Relaxed structures from a DFT study of gaseous Mo(allyl)2; name: bis(allyl)molybdenum

They can include metastable forms and fragments. An ion may have rearranged or come apart. Learned potentials proposed many of the starting structures.

The neutral form of Mo(allyl)2 (6 C, 10 H and 1 Mo atoms, triplet), relaxed in ωB97X-D3(BJ):
17
pbc="F F F"
Mo 0.07 0.324 -0.403
C 2.087 1.163 -0.061
C 1.293 1.292 1.118
C 0.74 0.124 1.708
H 2.812 0.341 -0.139
H 2.393 2.078 -0.583
H 0.894 2.276 1.395
H 1.343 -0.79 1.776
H 0.008 0.24 2.514
C -1.807 0.135 -1.56
C -1.263 -1.157 -1.286
C -1.047 -1.542 0.064
H -2.626 0.521 -0.938
H -1.841 0.472 -2.603
H -0.773 -1.718 -2.092
H -1.794 -1.296 0.828
H -0.489 -2.463 0.263

The cation of Mo(allyl)2 (6 C, 10 H and 1 Mo atoms, charge +1, quartet), relaxed in ωB97X-D3(BJ):
17
pbc="F F F"
Mo 0.328 0.216 -0.143
C -1.342 1.176 0.862
C -1.641 1.414 -0.51
C -0.632 1.921 -1.322
H -0.774 1.954 1.402
H -2.054 0.624 1.485
H -2.497 0.907 -0.974
H -0.735 1.963 -2.41
H 0.103 2.623 -0.884
C 0.187 -1.941 -0.366
C 1.035 -1.811 0.77
C 2.115 -0.939 0.685
H 0.67 -2.028 -1.355
H -0.759 -2.486 -0.278
H 0.666 -2.111 1.759
H 2.63 -0.821 -0.287
H 2.7 -0.659 1.566

The anion of Mo(allyl)2 (6 C, 10 H and 1 Mo atoms, charge -1, quartet), relaxed in ωB97X-D3(BJ):
17
pbc="F F F"
Mo 0 0 -0.001
C 1.786 1.453 -0.157
C 1.403 1.203 1.195
C 1.441 -0.09 1.8
H 2.627 0.894 -0.594
H 1.679 2.473 -0.545
H 0.864 2.001 1.729
H 2.25 -0.787 1.538
H 1.082 -0.19 2.832
C -1.441 0.091 -1.799
C -1.403 -1.202 -1.195
C -1.784 -1.453 0.158
H -2.254 0.785 -1.539
H -1.083 0.192 -2.831
H -0.866 -2 -1.731
H -2.627 -0.896 0.594
H -1.674 -2.472 0.546
